Relaxed crystal structures

LiSr2IO6 (C2/m), relaxed in r2SCAN:
{"group": "C2/m", "cell": {"a": 9.673, "b": 5.582, "c": 5.629, "beta": 125.48}, "sites": [["Li", "2a", 0, 0, 0], ["Sr", "4i", 0.2503, 0, 0.7497], ["I", "2d", 0, 0.5, 0.5], ["O", "4i", 0.2647, 0, 0.2227], ["O", "8j", 0.0216, 0.2637, 0.2881]]}

LiGaO2 (I41/amd), relaxed in r2SCAN:
{"group": "I4_1/amd", "origin": 2, "cell": {"a": 4.037, "c": 8.507}, "sites": [["Li", "4a", 0, 0.75, 0.125], ["Ga", "4b", 0, 0.25, 0.375], ["O", "8e", 0, 0.25, 0.146]]}

Li3Mg2Ga3O8 (R-3m), relaxed in r2SCAN:
{"group": "R-3m", "cell": {"a": 5.855, "c": 14.428}, "sites": [["Mg", "3a", 0, 0, 0], ["Li", "9e", 0.5, 0, 0], ["Mg", "3b", 0, 0, 0.5], ["Ga", "9d", 0.5, 0, 0.5], ["O", "6c", 0, 0, 0.2421], ["O", "18h", 0.5057, 0.4943, 0.2441]]}

LiMg2InO4 (Cmmm), relaxed in r2SCAN:
{"group": "Cmmm", "cell": {"a": 8.636, "b": 6.05, "c": 3.074}, "sites": [["In", "2a", 0, 0, 0], ["Li", "2b", 0.5, 0, 0], ["Mg", "4f", 0.25, 0.25, 0.5], ["O", "4g", 0.2495, 0, 0], ["O", "4j", 0, 0.2495, 0.5]]}

Li15Mg2Ga15O32 (R-3m), relaxed in r2SCAN:
{"group": "R-3m", "cell": {"a": 11.681, "c": 14.323}, "sites": [["Mg", "3a", 0, 0, 0], ["Mg", "3b", 0, 0, 0.5], ["Li", "9e", 0.5, 0, 0], ["Li", "18h", 0.0861, 0.9139, 0.1707], ["Li", "18g", 0.2463, 0, 0.5], ["Ga", "9d", 0.5, 0, 0.5], ["Ga", "18h", 0.0822, 0.9178, 0.6651], ["Ga", "18f", 0.2535, 0, 0], ["O", "6c", 0, 0, 0.2562], ["O", "18h", 0.1669, 0.8331, 0.5916], ["O", "18h", 0.9133, 0.0867, 0.0786], ["O", "18h", 0.0804, 0.9196, 0.4104], ["O", "36i", 0.0769, 0.6545, 0.4152]]}

Li16Ga15AlO32 (R-3m), relaxed in r2SCAN:
{"group": "R-3m", "cell": {"a": 11.656, "c": 14.234}, "sites": [["Li", "3a", 0, 0, 0], ["Al", "3b", 0, 0, 0.5], ["Li", "9e", 0.5, 0, 0], ["Li", "18h", 0.0833, 0.9167, 0.1674], ["Li", "18g", 0.2487, 0, 0.5], ["Ga", "9d", 0.5, 0, 0.5], ["Ga", "18h", 0.0831, 0.9169, 0.6653], ["Ga", "18f", 0.2501, 0, 0], ["O", "6c", 0, 0, 0.2585], ["O", "18h", 0.1669, 0.8331, 0.5906], ["O", "18h", 0.9115, 0.0885, 0.0809], ["O", "18h", 0.0761, 0.9239, 0.4176], ["O", "36i", 0.0787, 0.6567, 0.4136]]}

Li7Mg2Ga7O16 (P2/m), relaxed in r2SCAN:
{"group": "P2/m", "cell": {"a": 5.849, "b": 5.838, "c": 8.293, "beta": 89.87}, "sites": [["Mg", "1a", 0, 0, 0], ["Mg", "1c", 0, 0, 0.5], ["Li", "1d", 0.5, 0, 0], ["Li", "1h", 0.5, 0.5, 0.5], ["Li", "1f", 0, 0.5, 0.5], ["Li", "4o", 0.2513, 0.2549, 0.261], ["Ga", "1g", 0.5, 0, 0.5], ["Ga", "1e", 0.5, 0.5, 0], ["Ga", "1b", 0, 0.5, 0], ["Ga", "4o", 0.2519, 0.2503, 0.7435], ["O", "2m", 0.5142, 0, 0.256], ["O", "2m", 0.9815, 0, 0.2459], ["O", "2n", 0.0174, 0.5, 0.7595], ["O", "2n", 0.4859, 0.5, 0.7644], ["O", "4o", 0.2464, 0.2625, 0.9925], ["O", "4o", 0.7433, 0.7606, 0.4907]]}

Li7Mg2Ga7O16 (P2/m), relaxed in PBEsol:
{"group": "P2/m", "cell": {"a": 5.857, "b": 5.844, "c": 8.302, "beta": 89.84}, "sites": [["Mg", "1a", 0, 0, 0], ["Mg", "1c", 0, 0, 0.5], ["Li", "1d", 0.5, 0, 0], ["Li", "1h", 0.5, 0.5, 0.5], ["Li", "1f", 0, 0.5, 0.5], ["Li", "4o", 0.2517, 0.2546, 0.261], ["Ga", "1g", 0.5, 0, 0.5], ["Ga", "1e", 0.5, 0.5, 0], ["Ga", "1b", 0, 0.5, 0], ["Ga", "4o", 0.2521, 0.2504, 0.7435], ["O", "2m", 0.514, 0, 0.2558], ["O", "2m", 0.9817, 0, 0.246], ["O", "2n", 0.0172, 0.5, 0.7594], ["O", "2n", 0.4863, 0.5, 0.7644], ["O", "4o", 0.2468, 0.2626, 0.9927], ["O", "4o", 0.7428, 0.7598, 0.4908]]}

Li7Mg2Ga7O16 (Pc), relaxed in r2SCAN:
{"group": "Pn", "cell": {"a": 5.022, "b": 21.738, "c": 6.399, "beta": 90}, "sites": [["Mg", "2a", 0.997, 0.9563, 0.126], ["Mg", "2a", 0.497, 0.0434, 0.1222], ["Ga", "2a", 0.0015, 0.0861, 0.3738], ["Ga", "2a", -0.0025, 0.2104, 0.1324], ["Ga", "2a", -0.0025, 0.3345, 0.3799], ["Ga", "2a", -0.0022, 0.4584, 0.1316], ["Ga", "2a", -0.0022, 0.5824, 0.3797], ["Ga", "2a", -0.0026, 0.7063, 0.1316], ["Ga", "2a", -0.0036, 0.8297, 0.3804], ["Li", "2a", 0.4926, 0.17, 0.3809], ["Li", "2a", 0.4939, 0.2943, 0.1305], ["Li", "2a", 0.4937, 0.4179, 0.3817], ["Li", "2a", 0.4938, 0.5417, 0.1298], ["Li", "2a", 0.4939, 0.6659, 0.3817], ["Li", "2a", 0.4934, 0.7895, 0.1297], ["Li", "2a", 0.4964, 0.9131, 0.3746], ["O", "2a", 0.8893, 0.0429, 0.1381], ["O", "2a", 0.8883, 0.1672, 0.3689], ["O", "2a", 0.8876, 0.2916, 0.1441], ["O", "2a", 0.8882, 0.4157, 0.368], ["O", "2a", 0.8884, 0.5395, 0.1435], ["O", "2a", 0.8882, 0.6635, 0.3678], ["O", "2a", 0.8876, 0.7875, 0.1429], ["O", "2a", 0.8914, 0.9108, 0.3735], ["O", "2a", 0.3889, 0.9561, 0.1107], ["O", "2a", 0.3706, 0.0835, 0.3744], ["O", "2a", 0.3674, 0.2086, 0.1188], ["O", "2a", 0.3672, 0.3315, 0.3932], ["O", "2a", 0.3676, 0.4552, 0.1187], ["O", "2a", 0.3676, 0.5792, 0.3927], ["O", "2a", 0.3672, 0.7031, 0.1187], ["O", "2a", 0.3672, 0.8269, 0.3924]]}

Li7Mg2Ga7O16 (P2/m), relaxed in r2SCAN:
{"group": "P2/m", "cell": {"a": 5.06, "b": 11.65, "c": 5.102, "beta": 109.58}, "sites": [["Mg", "1a", 0, 0, 0], ["Mg", "1g", 0.5, 0, 0.5], ["Ga", "2j", 0.5, 0.1257, 0], ["Ga", "2i", 0, 0.249, 0], ["Ga", "2j", 0.5, 0.3754, 0], ["Ga", "1b", 0, 0.5, 0], ["Li", "2k", 0, 0.1289, 0.5], ["Li", "2l", 0.5, 0.2537, 0.5], ["Li", "2k", 0, 0.3757, 0.5], ["Li", "1h", 0.5, 0.5, 0.5], ["O", "2m", 0.7305, 0, 0.2364], ["O", "4o", 0.2514, 0.1265, 0.2327], ["O", "4o", 0.7451, 0.2503, 0.2234], ["O", "4o", 0.2429, 0.3753, 0.2246], ["O", "2n", 0.7426, 0.5, 0.2254]]}
